Relaxed structures from a DFT study of a Si dangling bond (backed by three Si, a centre of the Pb family) near the interface of Si2N2O on Si(001)

They can include metastable forms and reference structures, such as a clean host or a free molecule. Learned potentials proposed many of the starting structures, and made any amorphous part.

A reaction's end (H8N50O25Si161), relaxed in r2SCAN:
244
Lattice="11.5491 0 0 0 11.5491 0 -0.0578 0.2343 28.0609" pbc="T T T"
O 7.359 7.476 0.112
N 11.323 0.234 0.173
N 3.498 3.332 0.365
Si 9.49 3.912 0.719
Si 6.536 11.482 0.672
Si 1.378 0.334 0.894
Si 5.099 3.698 0.922
Si 5.894 7.628 0.871
Si 1.362 7.767 0.913
Si 9.697 0.097 0.985
Si 10.476 7.805 0.993
Si 2.071 4.023 1.142
Si 1.895 9.807 2.04
Si 5.812 1.807 2.103
Si 9.62 5.867 2.079
Si 5.961 9.642 2.098
Si 9.522 2.061 2.248
Si 5.584 5.705 2.187
Si 9.754 9.672 2.25
Si 1.668 2.085 2.412
Si 1.919 5.978 2.367
Si 7.643 5.806 3.444
Si 3.896 9.752 3.375
Si 3.805 1.911 3.48
Si 7.622 1.983 3.587
Si 11.47 5.77 3.597
Si 7.784 9.611 3.567
Si 0.089 9.743 3.615
Si 11.355 2.037 3.739
Si 3.823 5.921 3.688
Si 3.825 0.04 4.879
Si 3.829 3.873 4.865
Si 7.668 3.929 4.893
Si 7.68 7.694 4.907
Si 11.53 7.759 4.914
Si 3.862 7.888 4.91
Si 7.695 11.575 4.905
Si 11.506 0.071 5.008
Si 11.472 3.941 5.046
Si 5.754 0.052 6.248
Si 5.739 3.927 6.244
Si 1.921 0.064 6.288
Si 1.924 3.886 6.266
Si 9.538 3.927 6.334
Si 9.6 7.739 6.293
Si 1.921 7.776 6.268
Si 5.765 7.787 6.29
Si 9.574 11.587 6.33
Si 1.919 1.987 7.646
Si 5.759 1.999 7.602
Si 1.936 5.817 7.608
Si 5.731 5.828 7.632
Si 1.893 9.691 7.647
Si 5.758 9.708 7.646
Si 9.575 1.985 7.662
Si 9.581 5.83 7.687
Si 9.57 9.665 7.678
Si 3.846 2.009 8.986
Si 7.652 1.996 9.01
Si 11.525 1.987 8.989
Si 0.007 5.79 8.977
Si 3.819 5.803 9.009
Si 7.644 5.821 9.024
Si 3.829 9.699 9.001
Si 7.646 9.703 9.039
Si 11.524 9.675 9.012
Si 3.85 0.105 10.348
Si -0.001 7.709 10.319
Si 3.82 7.745 10.318
Si 7.632 7.753 10.35
Si 7.641 0.098 10.389
Si -0.01 3.885 10.389
Si 3.819 3.887 10.412
Si 7.655 3.891 10.413
Si 11.525 11.627 10.353
Si 9.601 7.709 11.625
Si 1.923 0.115 11.691
Si 1.917 7.732 11.685
Si 5.709 7.724 11.698
Si 9.593 11.614 11.699
Si 5.726 0.125 11.779
Si 1.89 3.876 11.802
Si 5.729 3.88 11.796
Si 9.612 3.885 11.758
Si 9.609 9.629 12.945
Si 1.909 9.711 12.952
Si 5.695 9.67 12.985
Si 9.589 1.942 13.137
Si 1.933 5.843 13.108
Si 5.742 5.823 13.106
Si 9.548 5.849 13.059
Si 1.934 1.948 13.215
Si 5.727 2.015 13.267
Si 7.661 9.537 14.217
Si 11.49 6 14.349
Si 3.776 9.696 14.339
Si -0.006 9.761 14.267
Si 11.507 1.714 14.511
Si 3.854 5.804 14.509
Si 7.656 5.77 14.475
Si 7.726 1.969 14.573
Si 3.791 1.987 14.72
H 0.043 3.031 15.446
Si 7.656 11.372 15.594
Si 7.605 7.74 15.74
Si 3.784 7.809 15.723
Si -0.016 7.964 15.699
Si 7.879 3.936 15.946
Si 3.804 11.441 15.911
Si 11.428 11.384 15.968
Si 3.806 4.018 16.09
Si 11.402 4.577 16.137
Si 9.554 8.189 16.938
Si 5.85 10.695 16.905
Si 1.883 7.888 17.111
Si 5.659 8.177 17.067
Si 5.917 3.681 17.221
Si 9.34 11.096 17.183
Si 1.847 11.112 17.269
Si 1.834 4.717 17.385
Si 9.678 4.256 17.601
O 9.31 0.99 18.003
N 1.922 9.463 18
N 1.763 6.363 18.092
N 9.089 9.575 18.063
N 6.094 2.202 18.263
O 5.317 7.276 18.438
O 1.541 3.537 18.505
Si 9.76 6.538 18.481
N 1.939 0.681 18.6
N 6.302 4.701 18.632
Si 6.166 0.506 18.731
N 8.257 7.142 19.117
Si 1.734 2.226 19.425
Si 5.503 5.987 19.432
Si 8.868 1.484 19.474
Si 6.64 3.272 19.513
Si 8.295 8.836 19.491
N 4.862 11.224 19.61
Si 3.323 0.36 19.718
Si 1.121 6.59 19.719
N 11.025 7.059 19.651
Si 1.654 9.478 19.706
N 7.515 0.49 19.87
H 7.915 6.665 19.946
O 6.814 9.39 19.937
N 3.375 2.064 19.976
N 8.233 3.022 19.989
N 4.108 5.149 20.01
O 0.072 9.675 20.031
O 10.13 1.187 20.447
N 2.103 7.944 20.377
N 2.516 10.657 20.617
Si 4.118 3.425 20.673
Si 10.845 8.414 20.724
N 1.343 5.333 20.802
O 6.264 6.485 20.844
Si 5.516 10.022 20.755
N 0.811 2.506 20.942
O 5.708 3.128 20.853
N 9.225 8.791 20.954
Si 3.004 5.486 21.26
N 4.729 8.605 21.448
Si 7.508 0.347 21.587
Si 10.848 2.085 21.595
Si 8.431 3.275 21.699
O 10.043 3.51 21.799
Si 1.342 3.916 21.793
Si 3.079 8.148 21.832
N 3.059 3.889 21.889
N 6.038 11.149 21.988
H 7.688 4.444 22.147
Si 5.908 7.464 22.119
O -0.023 8.217 22.193
Si 2.426 10.797 22.292
N 8.724 10.987 22.34
N 8.04 1.777 22.5
N 3.055 6.596 22.536
Si 8.686 9.303 22.491
O 3.62 0.203 22.718
N 7.166 8.492 22.757
O 1.076 11.431 22.859
N 2.602 9.282 23.009
Si 5.142 0.338 23.218
N 10.755 1.435 23.219
Si 9.141 0.724 23.414
N 5.177 2.048 23.394
H 6.054 2.55 23.428
N 0.807 4.268 23.445
N 5.382 6.397 23.477
H 6.776 8.844 23.634
Si 11.1 8.086 23.752
Si 0.811 1.098 23.898
O 7.946 6.074 23.87
N 10.534 6.507 23.94
N 9.732 9.132 23.926
N 2.202 2.132 23.967
Si 3.777 5.983 24.005
Si 3.876 2.615 24.307
Si 11.316 5.109 24.428
N 3.497 4.323 24.454
Si 6.527 5.974 24.62
Si 1.891 3.685 24.676
Si 2.193 9.378 24.661
Si 9.21 5.953 24.826
N 5.403 11.358 24.814
N 0.88 8.228 24.854
N 8.519 11.571 24.909
N 9.87 4.361 25.018
H 1.777 10.711 24.977
H 5.213 10.411 25.115
O 6.55 4.47 25.226
Si 9.204 10.04 25.289
N 3.208 6.794 25.421
O 0.562 0.731 25.461
O 6.435 7.111 25.79
O 3.455 9.309 25.756
N 0.667 5.542 25.881
Si 1.51 6.992 25.882
N 4.123 2.077 25.975
Si 5.411 0.971 26.072
N 6.855 1.955 26.149
O 8.076 9.197 26.121
O 8.92 6.692 26.246
N 9.785 1.745 26.329
N 1.629 3.246 26.342
O 10.412 10.497 26.289
Si 8.251 0.983 26.371
Si 9.755 3.44 26.446
Si 10.972 0.486 26.548
Si 6.869 3.623 26.6
Si 7.702 7.709 26.613
Si 3.549 7.952 26.661
Si 2.937 2.434 27.148
Si 0.792 4.426 27.262
N 8.363 3.889 27.366
N 1.987 7.678 27.401
O 5.442 11.649 27.459
O 5.774 4.238 27.578
H 10.021 8.183 27.641
N 10.782 3.987 27.697
O 4.715 8.026 27.742
O 2.403 1.013 27.791
N 8.137 0.285 28.006

A reaction's end (H8N50O25Si161), relaxed in r2SCAN:
244
Lattice="11.5491 0 0 0 11.5491 0 -0.0578 0.2343 28.0609" pbc="T T T"
O 7.359 7.474 0.111
N 11.325 0.23 0.171
N 3.501 3.333 0.362
Si 9.493 3.909 0.719
Si 6.538 11.481 0.673
Si 1.38 0.332 0.895
Si 5.101 3.697 0.923
Si 5.892 7.628 0.867
Si 1.363 7.766 0.908
Si 9.699 0.096 0.986
Si 10.476 7.805 0.993
Si 2.074 4.021 1.141
Si 1.895 9.806 2.039
Si 5.813 1.807 2.105
Si 9.619 5.868 2.079
Si 5.959 9.642 2.099
Si 9.522 2.06 2.25
Si 5.582 5.707 2.187
Si 9.754 9.672 2.252
Si 1.668 2.085 2.412
Si 1.917 5.979 2.365
Si 7.64 5.811 3.447
Si 3.893 9.754 3.376
Si 3.803 1.915 3.482
Si 7.621 1.986 3.591
Si 11.468 5.774 3.599
Si 7.782 9.615 3.57
Si 0.089 9.745 3.617
Si 11.355 2.041 3.741
Si 3.821 5.925 3.689
Si 3.821 0.043 4.881
Si 3.826 3.878 4.867
Si 7.664 3.935 4.897
Si 7.675 7.701 4.914
Si 11.527 7.764 4.918
Si 3.858 7.893 4.912
Si 7.691 11.578 4.911
Si 11.504 0.074 5.011
Si 11.468 3.945 5.049
Si 5.734 3.934 6.249
Si 1.918 0.07 6.293
Si 5.747 0.058 6.253
Si 1.921 3.892 6.27
Si 9.534 3.934 6.338
Si 9.596 7.747 6.298
Si 1.918 7.783 6.272
Si 5.757 7.799 6.297
Si 9.571 11.593 6.335
Si 5.749 2.005 7.608
Si 1.93 5.824 7.611
Si 5.722 5.838 7.636
Si 1.913 1.994 7.651
Si 9.57 1.993 7.666
Si 9.577 5.838 7.691
Si 1.889 9.697 7.653
Si 5.743 9.721 7.659
Si 9.567 9.674 7.686
Si 3.836 2.019 8.995
Si 7.644 2.003 9.012
Si 11.52 1.997 8.995
Si 0.002 5.798 8.982
Si 3.811 5.815 9.016
Si 7.636 5.831 9.024
Si 3.814 9.715 9.024
Si 7.638 9.717 9.044
Si 11.523 9.687 9.02
Si -0.003 7.718 10.323
Si 3.808 7.752 10.333
Si 3.821 0.128 10.375
Si 7.638 0.11 10.399
Si 11.522 0.09 10.363
Si -0.019 3.895 10.397
Si 3.806 3.9 10.418
Si 7.645 3.9 10.41
Si 7.626 7.765 10.35
Si 9.596 7.729 11.622
Si 1.896 0.165 11.736
Si 1.906 7.749 11.706
Si 5.706 7.729 11.704
Si 9.593 11.63 11.707
Si 5.715 0.134 11.78
Si 1.881 3.893 11.815
Si 5.72 3.884 11.795
Si 9.595 3.889 11.757
Si 9.54 5.866 13.041
Si 9.617 9.643 12.95
Si 1.895 9.737 12.96
Si 5.691 9.679 12.987
Si 9.608 1.953 13.141
Si 5.743 5.823 13.111
Si 1.901 5.853 13.127
Si 1.859 2.006 13.279
Si 5.713 2.02 13.269
Si 7.661 9.538 14.21
Si 3.769 9.712 14.337
Si -0.006 9.795 14.29
Si 11.453 5.972 14.381
Si 7.726 1.952 14.547
Si 3.847 5.824 14.504
Si 7.664 5.757 14.477
Si 3.774 1.987 14.721
Si 11.442 1.995 14.661
Si 7.663 11.367 15.594
Si 7.603 7.738 15.729
Si 3.786 7.822 15.721
Si -0.03 7.963 15.685
Si 11.138 4.13 15.774
Si 7.956 3.899 15.931
Si 3.799 11.447 15.922
Si 11.42 11.471 15.943
Si 3.932 4.024 16.075
H 1.124 4.427 16.303
Si 9.552 8.192 16.921
Si 5.854 10.698 16.903
Si 1.869 7.893 17.082
Si 5.663 8.182 17.062
Si 6.008 3.673 17.221
Si 9.36 11.095 17.177
Si 1.822 11.122 17.256
Si 2.117 4.718 17.517
Si 9.745 4.189 17.612
O 9.307 0.98 18.009
N 1.905 9.463 17.985
N 1.752 6.335 18.067
N 9.097 9.568 18.055
N 6.122 2.203 18.272
Si 9.765 6.526 18.444
O 5.32 7.266 18.427
O 1.569 3.535 18.497
N 1.938 0.678 18.602
N 6.338 4.699 18.635
Si 6.184 0.503 18.732
N 8.266 7.129 19.103
Si 1.74 2.212 19.432
Si 5.517 5.979 19.419
Si 8.878 1.485 19.477
Si 6.659 3.272 19.526
Si 8.303 8.825 19.48
N 11.029 7.062 19.624
N 4.875 11.223 19.608
Si 3.331 0.348 19.709
Si 1.113 6.583 19.709
Si 1.654 9.472 19.691
N 7.524 0.491 19.878
H 7.937 6.648 19.934
O 6.823 9.382 19.929
N 3.384 2.053 19.973
N 8.248 3.022 20.009
N 4.101 5.134 19.966
O 0.077 9.673 20.037
N 2.11 7.931 20.353
O 10.14 1.182 20.451
N 2.525 10.643 20.604
Si 4.126 3.412 20.667
Si 10.846 8.407 20.714
N 1.348 5.325 20.787
O 6.256 6.47 20.84
Si 5.528 10.017 20.75
N 0.816 2.506 20.937
O 5.716 3.136 20.858
N 9.227 8.78 20.946
Si 3.011 5.481 21.238
N 4.736 8.601 21.438
Si 7.517 0.341 21.591
Si 10.856 2.077 21.599
Si 8.443 3.268 21.717
O 10.056 3.504 21.812
Si 1.348 3.915 21.791
Si 3.086 8.141 21.814
N 3.067 3.89 21.875
N 6.048 11.14 21.989
Si 5.911 7.457 22.114
H 7.699 4.435 22.168
O -0.022 8.194 22.181
Si 2.432 10.788 22.28
N 8.735 10.978 22.338
N 8.05 1.768 22.51
N 3.069 6.588 22.514
Si 8.691 9.294 22.484
O 3.627 0.189 22.71
N 7.172 8.482 22.75
O 1.085 11.43 22.846
N 2.599 9.269 22.992
Si 5.147 0.328 23.216
N 10.764 1.425 23.221
Si 9.15 0.713 23.417
N 5.179 2.04 23.387
H 6.058 2.538 23.429
N 0.815 4.267 23.44
N 5.386 6.394 23.474
H 6.787 8.825 23.632
Si 11.102 8.073 23.743
Si 0.82 1.087 23.897
O 7.949 6.069 23.872
N 10.534 6.497 23.937
N 9.738 9.122 23.919
N 2.208 2.127 23.96
Si 3.78 5.977 23.995
Si 3.882 2.608 24.305
N 3.502 4.317 24.444
Si 11.319 5.101 24.426
Si 6.529 5.968 24.62
Si 2.196 9.365 24.647
Si 1.897 3.68 24.672
Si 9.213 5.943 24.827
N 0.883 8.217 24.843
N 5.405 11.353 24.813
N 8.525 11.559 24.909
N 9.874 4.351 25.016
H 1.779 10.699 24.958
H 5.218 10.406 25.115
O 6.551 4.464 25.225
Si 9.212 10.029 25.286
N 3.209 6.788 25.411
O 0.572 0.72 25.46
O 3.457 9.301 25.741
O 6.438 7.106 25.789
N 0.668 5.536 25.878
Si 1.512 6.986 25.876
N 4.128 2.074 25.973
Si 5.415 0.967 26.072
N 6.86 1.948 26.145
O 8.084 9.187 26.117
O 8.922 6.68 26.248
N 9.791 1.736 26.324
N 1.634 3.243 26.337
O 10.422 10.487 26.284
Si 8.255 0.975 26.369
Si 9.76 3.431 26.445
Si 10.978 0.477 26.546
Si 6.873 3.617 26.599
Si 7.706 7.701 26.613
Si 3.551 7.947 26.653
Si 2.941 2.433 27.148
Si 0.795 4.421 27.26
N 8.367 3.88 27.364
N 1.989 7.674 27.393
O 5.444 11.647 27.459
O 5.78 4.231 27.579
H 10.018 8.184 27.642
N 10.786 3.98 27.697
O 4.717 8.025 27.734
O 2.405 1.013 27.791
N 8.139 0.282 28.005

A reaction's end (H8N50O25Si161), relaxed in r2SCAN:
244
Lattice="11.5491 0 0 0 11.5491 0 -0.0578 0.2343 28.0609" pbc="T T T"
O 7.354 7.475 0.107
N 11.324 0.229 0.17
N 3.499 3.333 0.36
Si 9.49 3.909 0.721
Si 6.536 11.481 0.672
Si 1.379 0.332 0.894
Si 5.1 3.699 0.921
Si 5.889 7.629 0.868
Si 1.364 7.768 0.911
Si 9.698 0.096 0.985
Si 10.477 7.806 0.993
Si 2.073 4.023 1.142
Si 1.898 9.808 2.04
Si 5.816 1.809 2.102
Si 9.623 5.869 2.081
Si 5.962 9.643 2.099
Si 5.586 5.708 2.187
Si 9.525 2.061 2.251
Si 9.757 9.673 2.253
Si 1.671 2.086 2.412
Si 1.923 5.98 2.367
Si 7.645 5.813 3.447
Si 3.9 9.758 3.377
Si 3.809 1.918 3.481
Si 7.624 1.989 3.59
Si 11.475 5.776 3.6
Si 7.786 9.617 3.57
Si 0.094 9.748 3.617
Si 11.36 2.042 3.742
Si 3.828 5.928 3.69
Si 3.833 0.047 4.881
Si 3.836 3.881 4.867
Si 7.673 3.937 4.896
Si 7.684 7.703 4.913
Si 11.538 7.767 4.919
Si 3.871 7.897 4.913
Si 7.7 11.581 4.91
Si 11.514 0.076 5.012
Si 11.479 3.947 5.049
Si 5.745 3.938 6.249
Si 1.932 0.075 6.29
Si 5.76 0.062 6.255
Si 1.933 3.895 6.269
Si 9.544 3.936 6.337
Si 1.932 7.788 6.271
Si 5.771 7.803 6.3
Si 9.607 7.75 6.297
Si 9.581 11.596 6.334
Si 1.93 1.998 7.65
Si 5.766 2.01 7.609
Si 1.948 5.828 7.609
Si 5.739 5.842 7.638
Si 9.586 1.996 7.666
Si 9.592 5.841 7.69
Si 1.912 9.704 7.651
Si 5.765 9.725 7.663
Si 9.58 9.677 7.685
Si -0.011 2.002 8.992
Si 3.854 2.024 8.996
Si 7.662 2.007 9.014
Si 0.02 5.803 8.977
Si 3.829 5.819 9.017
Si 7.655 5.835 9.027
Si -0.006 9.693 9.009
Si 3.837 9.721 9.027
Si 7.659 9.722 9.054
Si 0.021 7.729 10.311
Si 3.829 7.757 10.334
Si -0.004 0.091 10.353
Si 3.85 0.135 10.379
Si 7.665 0.12 10.408
Si 0.008 3.901 10.392
Si 3.826 3.904 10.419
Si 7.673 3.903 10.413
Si 7.647 7.766 10.358
Si 9.629 7.743 11.615
Si 9.628 0.098 11.711
Si 1.917 0.162 11.725
Si 5.723 7.73 11.711
Si 1.923 7.754 11.701
Si 5.743 0.142 11.793
Si 1.904 3.898 11.817
Si 5.745 3.885 11.793
Si 9.628 3.898 11.757
Si 9.633 9.656 12.945
Si 9.612 5.881 13.031
Si 1.909 9.739 12.957
Si 5.702 9.681 12.993
Si 5.759 5.816 13.115
Si 1.92 5.864 13.127
Si 9.694 1.97 13.153
Si 1.887 1.995 13.262
Si 5.758 2.035 13.283
Si 7.675 9.555 14.208
Si 3.776 9.697 14.342
Si 0.004 9.811 14.284
Si 7.715 5.817 14.433
Si 11.493 5.951 14.416
Si 7.804 1.964 14.535
Si 3.86 5.815 14.51
Si -0.03 2.033 14.705
Si 3.792 1.972 14.699
Si 7.683 11.383 15.597
Si 3.774 7.808 15.733
Si 7.615 7.759 15.736
Si -0.026 7.976 15.664
Si 8.25 3.976 15.817
Si 11.401 4.157 15.908
Si 3.797 11.439 15.918
Si 11.437 11.48 15.941
Si 3.669 3.998 16.055
H 6.638 3.779 16.211
Si 9.567 8.197 16.924
Si 5.858 10.701 16.887
Si 1.84 7.864 17.085
Si 5.658 8.18 17.06
Si 9.373 11.097 17.177
Si 1.693 4.645 17.328
Si 1.82 11.104 17.262
Si 5.602 3.632 17.366
Si 9.754 4.199 17.625
O 9.296 0.985 18.004
N 1.664 6.301 18.033
N 1.897 9.445 17.984
N 9.101 9.574 18.059
N 6.028 2.192 18.284
O 5.313 7.277 18.435
O 1.5 3.511 18.51
Si 9.761 6.531 18.452
N 1.929 0.663 18.606
N 6.25 4.683 18.604
Si 6.146 0.48 18.736
N 8.252 7.132 19.092
Si 1.717 2.205 19.429
Si 5.481 5.993 19.432
Si 8.861 1.487 19.469
Si 6.64 3.269 19.512
Si 8.297 8.827 19.478
N 11.007 7.044 19.647
N 4.849 11.203 19.607
Si 3.309 0.341 19.716
Si 1.096 6.555 19.69
Si 1.645 9.451 19.688
N 7.495 0.509 19.868
H 7.924 6.657 19.928
O 6.817 9.389 19.927
N 3.366 2.051 19.975
N 8.23 3.034 19.983
N 4.093 5.144 20.005
O 0.068 9.655 20.033
N 2.101 7.908 20.343
O 10.113 1.181 20.449
N 2.509 10.627 20.607
Si 4.106 3.414 20.678
Si 10.837 8.395 20.72
O 5.704 3.138 20.849
N 1.324 5.314 20.794
O 6.263 6.468 20.835
Si 5.512 10.004 20.751
N 0.802 2.486 20.949
N 9.217 8.776 20.948
Si 2.982 5.477 21.251
N 4.723 8.585 21.434
Si 7.495 0.341 21.584
Si 10.837 2.072 21.598
Si 8.422 3.27 21.703
O 10.035 3.5 21.799
Si 1.328 3.902 21.793
Si 3.068 8.129 21.811
N 3.045 3.882 21.885
N 6.027 11.137 21.983
Si 5.902 7.448 22.114
H 7.681 4.439 22.152
O -0.028 8.196 22.188
Si 2.414 10.778 22.28
N 8.712 10.978 22.332
N 8.03 1.77 22.496
N 3.045 6.583 22.527
Si 8.678 9.294 22.483
N 7.157 8.481 22.749
O 3.608 11.732 22.709
O 1.067 11.42 22.847
N 2.591 9.261 22.991
Si 5.128 0.325 23.212
N 10.745 1.421 23.219
Si 9.131 0.713 23.411
N 5.162 2.037 23.379
H 6.043 2.532 23.426
N 0.797 4.257 23.445
N 5.374 6.385 23.47
H 6.768 8.83 23.626
Si 11.094 8.076 23.748
Si 0.805 1.083 23.893
O 7.939 6.068 23.868
N 10.527 6.499 23.941
N 9.727 9.125 23.917
N 2.195 2.12 23.963
Si 3.767 5.972 23.998
Si 3.869 2.604 24.303
N 3.489 4.312 24.446
Si 11.31 5.102 24.43
Si 6.52 5.966 24.617
Si 2.192 9.362 24.647
Si 1.883 3.673 24.673
Si 9.203 5.944 24.826
N 0.875 8.22 24.849
N 5.396 11.354 24.809
N 8.512 11.563 24.906
N 9.863 4.353 25.019
H 1.784 10.7 24.954
H 5.212 10.406 25.113
O 6.547 4.462 25.224
Si 9.199 10.032 25.284
N 3.203 6.784 25.416
O 0.56 0.714 25.456
O 3.455 9.297 25.74
O 6.426 7.106 25.784
N 0.66 5.537 25.881
Si 1.505 6.986 25.88
N 4.122 2.072 25.971
Si 5.409 0.966 26.07
N 6.854 1.949 26.144
O 8.069 9.189 26.112
O 8.911 6.683 26.245
N 9.785 1.737 26.324
N 1.625 3.241 26.34
O 10.406 10.489 26.286
Si 8.25 0.977 26.369
Si 9.753 3.432 26.447
Si 10.97 0.477 26.546
Si 6.868 3.618 26.599
Si 7.694 7.703 26.608
Si 3.547 7.945 26.655
Si 2.937 2.433 27.147
Si 0.79 4.421 27.262
N 8.361 3.879 27.368
N 1.985 7.676 27.395
O 5.443 11.645 27.457
O 5.774 4.237 27.575
H 10.019 8.183 27.641
N 10.781 3.979 27.697
O 4.712 8.025 27.737
O 2.404 1.012 27.789
N 8.137 0.284 28.005

A reaction's end (H8N50O25Si161), relaxed in r2SCAN:
244
Lattice="11.5491 0 0 0 11.5491 0 -0.0578 0.2343 28.0609" pbc="T T T"
O 7.363 7.466 0.107
N 11.327 0.226 0.172
N 3.501 3.323 0.364
Si 9.491 3.906 0.72
Si 6.538 11.475 0.673
Si 1.382 0.323 0.896
Si 5.101 3.69 0.925
Si 5.898 7.618 0.87
Si 1.367 7.755 0.915
Si 9.7 0.089 0.986
Si 10.48 7.795 0.993
Si 2.074 4.012 1.145
Si 1.898 9.796 2.041
Si 5.814 1.798 2.105
Si 9.621 5.859 2.082
Si 5.964 9.632 2.098
Si 9.524 2.053 2.248
Si 5.586 5.697 2.19
Si 9.756 9.662 2.249
Si 1.671 2.074 2.415
Si 1.921 5.967 2.371
Si 7.644 5.798 3.449
Si 3.898 9.741 3.377
Si 3.807 1.901 3.485
Si 7.624 1.974 3.59
Si 11.47 5.759 3.6
Si 7.787 9.602 3.568
Si 0.09 9.732 3.615
Si 11.356 2.028 3.74
Si 3.826 5.912 3.693
Si 3.831 3.863 4.87
Si 7.669 3.92 4.898
Si 7.68 7.687 4.912
Si 11.529 7.749 4.915
Si 3.864 7.88 4.915
Si 3.826 11.577 4.884
Si 7.697 11.565 4.908
Si 11.505 0.06 5.008
Si 11.471 3.93 5.05
Si 1.918 0.053 6.289
Si 1.924 3.875 6.27
Si 5.74 3.917 6.25
Si 9.537 3.916 6.339
Si 9.6 7.729 6.297
Si 1.919 7.766 6.268
Si 5.767 7.783 6.299
Si 5.757 11.589 6.253
Si 9.574 11.576 6.334
Si 1.914 1.975 7.648
Si 5.758 1.986 7.607
Si 1.933 5.808 7.609
Si 5.731 5.822 7.636
Si 1.887 9.68 7.647
Si 9.575 1.974 7.667
Si 9.581 5.82 7.691
Si 5.761 9.703 7.662
Si 9.571 9.656 7.683
Si 3.84 1.993 8.986
Si 7.651 1.982 9.015
Si 11.523 1.977 8.997
Si 0.005 5.778 8.983
Si 3.816 5.796 9.009
Si 7.644 5.811 9.029
Si 3.818 9.694 9.003
Si 11.522 9.666 9.019
Si 7.655 9.695 9.057
Si -0.004 7.698 10.324
Si 3.812 7.741 10.316
Si 3.824 0.095 10.357
Si 7.653 0.093 10.41
Si -0.014 3.875 10.398
Si 3.808 3.875 10.402
Si 7.654 3.878 10.412
Si 7.641 7.739 10.365
Si 11.522 11.617 10.362
Si 1.904 0.13 11.721
Si 1.913 7.734 11.688
Si 5.701 7.717 11.692
Si 9.61 7.69 11.65
Si 9.607 11.623 11.73
Si 1.892 3.869 11.806
Si 5.718 3.86 11.779
Si 9.603 3.868 11.767
Si 5.712 11.645 11.765
Si 9.618 9.623 12.953
Si 1.897 9.71 12.958
Si 5.69 9.652 12.995
Si 1.919 5.842 13.1
Si 5.711 5.807 13.081
Si 9.565 5.821 13.082
Si 5.693 1.983 13.233
Si 9.645 1.952 13.176
Si 1.882 1.966 13.252
Si 7.665 9.513 14.219
Si 3.764 9.675 14.343
Si -0.008 9.767 14.289
Si 7.616 5.767 14.442
Si 11.511 5.916 14.397
Si 7.7 1.891 14.496
Si 3.838 5.784 14.503
Si 3.775 1.967 14.706
Si 11.515 1.98 14.684
Si 7.654 11.347 15.598
Si 3.765 7.781 15.725
Si -0.033 7.931 15.672
Si 7.709 3.842 15.829
Si 7.584 7.721 15.752
Si 0.024 4.093 15.865
Si 3.792 11.426 15.909
Si 11.442 11.449 15.938
H 9.513 5.895 16.03
Si 3.778 3.991 16.087
Si 9.55 8.208 16.945
Si 5.839 10.682 16.899
Si 9.616 4.743 16.999
Si 1.842 7.845 17.087
Si 5.637 8.17 17.067
Si 5.856 3.656 17.223
Si 9.374 11.133 17.166
Si 1.783 4.62 17.347
Si 1.829 11.089 17.264
O 9.33 1.046 17.983
N 1.665 6.284 18.044
N 1.908 9.427 17.984
N 9.102 9.609 18.062
N 6.088 2.189 18.259
O 5.314 7.27 18.445
O 1.48 3.49 18.519
Si 9.769 6.604 18.547
N 1.941 0.648 18.609
N 6.309 4.694 18.603
Si 6.162 0.493 18.721
N 8.254 7.171 19.145
Si 1.74 2.189 19.435
Si 5.506 5.971 19.422
Si 8.875 1.463 19.471
Si 6.673 3.269 19.48
Si 8.31 8.874 19.496
N 4.869 11.207 19.606
Si 3.328 0.333 19.713
Si 1.117 6.542 19.707
N 11.023 7.036 19.711
Si 1.668 9.442 19.688
N 7.519 0.487 19.861
N 8.291 3.037 19.92
O 6.826 9.398 19.949
N 3.391 2.042 19.965
N 4.117 5.123 19.996
H 7.896 6.715 19.98
O 0.091 9.653 20.031
N 2.114 7.899 20.349
O 10.142 1.165 20.44
N 2.533 10.617 20.61
Si 4.144 3.401 20.664
O 5.746 3.119 20.828
N 1.353 5.293 20.797
O 6.265 6.464 20.839
Si 10.86 8.418 20.753
Si 5.516 10.013 20.757
N 0.832 2.465 20.958
N 9.243 8.814 20.959
Si 3.014 5.458 21.249
N 4.734 8.59 21.441
Si 7.503 0.347 21.581
Si 10.861 2.058 21.594
Si 8.461 3.279 21.652
O 10.072 3.496 21.774
Si 1.363 3.883 21.8
Si 3.083 8.123 21.817
N 3.083 3.864 21.883
N 6.036 11.149 21.984
H 7.723 4.46 22.08
Si 5.912 7.449 22.113
O -0.005 8.227 22.215
Si 2.427 10.771 22.285
N 8.713 10.988 22.344
N 8.052 1.788 22.465
N 3.063 6.572 22.521
Si 8.685 9.304 22.496
O 3.617 11.729 22.718
N 7.173 8.475 22.754
O 1.078 11.416 22.846
N 2.603 9.253 22.999
Si 5.138 0.327 23.218
N 10.756 1.421 23.218
Si 9.137 0.728 23.409
N 5.173 2.038 23.384
H 6.051 2.539 23.416
N 0.815 4.256 23.443
N 5.385 6.385 23.473
H 6.797 8.791 23.649
Si 11.101 8.085 23.768
Si 0.816 1.079 23.895
O 7.949 6.054 23.865
N 10.54 6.503 23.937
N 9.729 9.131 23.93
N 2.202 2.12 23.966
Si 3.779 5.97 23.999
Si 3.877 2.605 24.305
Si 11.323 5.102 24.423
N 3.497 4.311 24.453
Si 6.531 5.962 24.616
Si 1.891 3.672 24.681
Si 2.204 9.362 24.655
Si 9.215 5.944 24.821
N 5.405 11.352 24.813
N 0.88 8.227 24.867
N 8.516 11.576 24.905
N 9.877 4.354 25.014
H 1.804 10.705 24.952
H 5.221 10.404 25.115
O 6.547 4.461 25.226
Si 9.196 10.043 25.289
N 3.211 6.788 25.412
O 0.563 0.708 25.456
O 6.44 7.105 25.781
O 3.461 9.298 25.754
N 0.674 5.531 25.877
Si 1.515 6.983 25.884
N 4.125 2.068 25.973
Si 5.413 0.964 26.073
N 6.856 1.95 26.15
O 8.068 9.195 26.116
O 8.924 6.691 26.237
N 9.79 1.741 26.328
N 1.628 3.233 26.344
O 10.402 10.494 26.292
Si 8.254 0.983 26.374
Si 9.759 3.437 26.444
Si 10.974 0.48 26.549
Si 6.87 3.618 26.601
Si 7.704 7.704 26.608
Si 3.556 7.94 26.659
Si 2.94 2.424 27.15
Si 0.795 4.418 27.263
N 8.366 3.885 27.362
N 1.997 7.662 27.403
O 5.445 11.642 27.459
O 5.777 4.232 27.581
H 10.027 8.173 27.64
N 10.783 3.985 27.696
O 4.724 8.013 27.736
O 2.407 1.002 27.791
N 8.139 0.281 28.005
